Relaxed surfaces of Gd2HgO4 (C2/m)

Miller indices refer to the conventional cell with roughly a = 13.7 Å, b = 3.7 Å, c = 10.2 Å, beta = 122.2°. A slab's termination, or an adsorbate's site, needn't be the most stable one. Unless it was free, the lattice is the bulk crystal's, which may come from another functional.

A (010) slab (24 Gd, 12 Hg and 48 O atoms), relaxed in r2SCAN+rVV10:
84
Lattice="10.1204 0 0 2.8566 11.5296 0 0 0 24.5446" pbc="T T F"
O 3.813 5.39 7.577
O 9.164 6.14 7.577
O 5.975 0.95 7.682
Hg 5.616 4.556 7.7
Hg 7.361 6.974 7.7
O 7.002 10.58 7.682
Gd 3.764 1.257 7.831
O 1.76 2.889 7.833
O 11.217 8.641 7.833
Gd 9.213 10.272 7.831
Gd 9.68 3.915 7.864
Gd 3.297 7.614 7.864
O 7.395 3.704 7.994
O 5.582 7.826 7.994
Gd 2.689 4.326 9.412
Gd 10.288 7.204 9.412
O 2.575 0.343 9.545
Hg 0.805 1.302 9.531
Gd 6.894 1.915 9.453
O 9.203 2.357 9.519
O 4.447 2.605 9.486
O 10.588 4.845 9.525
O 2.389 6.685 9.525
O 8.53 8.924 9.486
O 3.774 9.173 9.519
Gd 6.083 9.615 9.453
Hg 12.172 10.228 9.531
O 10.402 11.186 9.545
O 6.003 0.965 11.349
O 1.967 3.074 11.338
O 3.898 5.344 11.306
O 9.079 6.185 11.306
O 11.01 8.456 11.338
O 6.974 10.564 11.349
Gd 3.783 1.357 11.403
O 7.384 3.47 11.415
Gd 9.666 3.916 11.391
Hg 5.675 4.475 11.382
Hg 7.302 7.054 11.382
Gd 3.311 7.614 11.391
O 5.593 8.06 11.415
Gd 9.194 10.172 11.403
O 9.225 2.295 13.129
Gd 2.706 4.408 13.142
Gd 10.271 7.122 13.142
O 3.752 9.234 13.129
O 2.59 0.421 13.239
Hg 0.813 1.29 13.163
Gd 6.943 1.849 13.154
O 4.522 2.691 13.207
O 10.606 4.799 13.195
O 2.371 6.73 13.195
O 8.455 8.839 13.207
Gd 6.034 9.68 13.154
Hg 12.164 10.24 13.163
O 10.387 11.109 13.239
O 6.02 0.92 15.019
O 7.406 3.408 15.025
Hg 5.684 4.463 15.013
O 3.913 5.422 15
O 9.064 6.108 15
Hg 7.293 7.067 15.013
O 5.571 8.122 15.025
O 6.957 10.61 15.019
Gd 3.799 1.439 15.133
O 2.041 3.159 15.059
Gd 9.714 3.85 15.092
Gd 3.263 7.68 15.092
O 10.936 8.37 15.059
Gd 9.178 10.091 15.133
O 9.214 2.06 16.55
O 3.763 9.469 16.55
Gd 6.929 1.849 16.681
O 4.729 2.876 16.712
Gd 2.724 4.507 16.714
Gd 10.253 7.022 16.714
O 8.248 8.654 16.712
Gd 6.048 9.68 16.681
Hg 0.873 1.209 16.844
Hg 12.104 10.32 16.844
O 10.634 4.815 16.862
O 2.343 6.715 16.862
O 2.676 0.375 16.968
O 10.301 11.154 16.968

A (010) slab (40 Gd, 20 Hg and 80 O atoms), relaxed in r2SCAN+rVV10 with the first 56 atoms held:
140
Lattice="10.1204 0 0 2.8566 11.5296 0 0 0 31.8762" pbc="T T F"
O 2.576 0.402 13.189
Hg 0.807 1.3 13.189
Gd 6.932 1.856 13.189
O 9.215 2.314 13.189
O 4.52 2.686 13.189
Gd 2.699 4.389 13.189
O 10.597 4.817 13.189
O 2.38 6.712 13.189
Gd 10.278 7.141 13.189
O 8.457 8.843 13.189
O 3.762 9.216 13.189
Gd 6.045 9.673 13.189
Hg 12.17 10.23 13.189
O 10.401 11.127 13.189
O 6.012 0.948 15.022
Gd 3.79 1.376 15.022
O 1.968 3.079 15.022
O 7.393 3.451 15.022
Gd 9.677 3.908 15.022
Hg 5.681 4.465 15.022
O 3.912 5.362 15.022
O 9.065 6.167 15.022
Hg 7.296 7.064 15.022
Gd 3.3 7.621 15.022
O 5.584 8.079 15.022
O 11.009 8.451 15.022
Gd 9.187 10.154 15.022
O 6.965 10.582 15.022
O 2.576 0.402 16.855
Hg 0.807 1.3 16.855
Gd 6.932 1.856 16.855
O 9.215 2.314 16.855
O 4.52 2.686 16.855
Gd 2.699 4.389 16.855
O 10.597 4.817 16.855
O 2.38 6.712 16.855
Gd 10.278 7.141 16.855
O 8.457 8.843 16.855
O 3.762 9.216 16.855
Gd 6.045 9.673 16.855
Hg 12.17 10.23 16.855
O 10.401 11.127 16.855
O 6.012 0.948 18.687
Gd 3.79 1.376 18.687
O 1.968 3.079 18.687
O 7.393 3.451 18.687
Gd 9.677 3.908 18.687
Hg 5.681 4.465 18.687
O 3.912 5.362 18.687
O 9.065 6.167 18.687
Hg 7.296 7.064 18.687
Gd 3.3 7.621 18.687
O 5.584 8.079 18.687
O 11.009 8.451 18.687
Gd 9.187 10.154 18.687
O 6.965 10.582 18.687
O 3.808 5.386 7.587
O 9.169 6.144 7.587
O 5.973 0.953 7.681
Hg 5.612 4.556 7.709
Hg 7.365 6.974 7.709
O 7.004 10.577 7.681
Gd 3.764 1.255 7.822
O 1.75 2.893 7.838
O 11.227 8.637 7.838
Gd 9.213 10.274 7.822
Gd 9.68 3.918 7.868
Gd 3.297 7.611 7.868
O 7.394 3.71 8.004
O 5.583 7.82 8.004
Gd 2.685 4.322 9.426
Gd 10.292 7.208 9.426
O 2.573 0.339 9.532
Hg 0.803 1.301 9.534
Gd 6.893 1.917 9.459
O 9.202 2.36 9.53
O 4.44 2.605 9.478
O 10.585 4.848 9.534
O 2.392 6.682 9.534
O 8.537 8.924 9.478
O 3.775 9.17 9.53
Gd 6.084 9.613 9.459
Hg 12.174 10.229 9.534
O 10.404 11.191 9.532
O 6 0.973 11.349
O 1.951 3.067 11.35
O 3.891 5.333 11.324
O 9.086 6.197 11.324
O 11.026 8.462 11.35
O 6.977 10.557 11.349
Gd 3.78 1.349 11.379
O 7.386 3.477 11.422
Gd 9.662 3.92 11.386
Hg 5.672 4.474 11.382
Hg 7.305 7.056 11.382
Gd 3.315 7.61 11.386
O 5.591 8.052 11.422
Gd 9.197 10.181 11.379
Hg 0.817 1.291 20.494
Gd 6.947 1.845 20.49
O 9.223 2.288 20.455
O 4.537 2.698 20.526
Gd 2.708 4.416 20.497
O 10.609 4.792 20.527
O 2.368 6.738 20.527
Gd 10.269 7.113 20.497
O 8.44 8.832 20.526
O 3.754 9.242 20.455
Gd 6.03 9.685 20.49
Hg 12.16 10.238 20.494
O 2.597 0.432 20.552
O 10.38 11.097 20.552
O 6.024 0.917 22.342
O 7.407 3.405 22.346
Hg 5.686 4.464 22.342
O 3.915 5.426 22.345
O 9.062 6.104 22.345
Hg 7.291 7.066 22.342
O 5.57 8.124 22.346
O 6.953 10.612 22.342
Gd 3.804 1.443 22.45
O 2.048 3.16 22.398
Gd 9.716 3.848 22.417
Gd 3.261 7.682 22.417
O 10.929 8.37 22.398
Gd 9.173 10.087 22.45
O 9.214 2.055 23.873
O 3.763 9.474 23.873
Gd 6.929 1.846 24.008
O 4.738 2.872 24.038
O 8.239 8.658 24.038
Gd 6.048 9.683 24.008
Gd 2.724 4.509 24.055
Gd 10.253 7.02 24.055
Hg 0.876 1.209 24.167
O 10.636 4.812 24.195
O 2.341 6.718 24.195
Hg 12.101 10.32 24.167
O 2.681 0.379 24.289
O 10.296 11.15 24.289
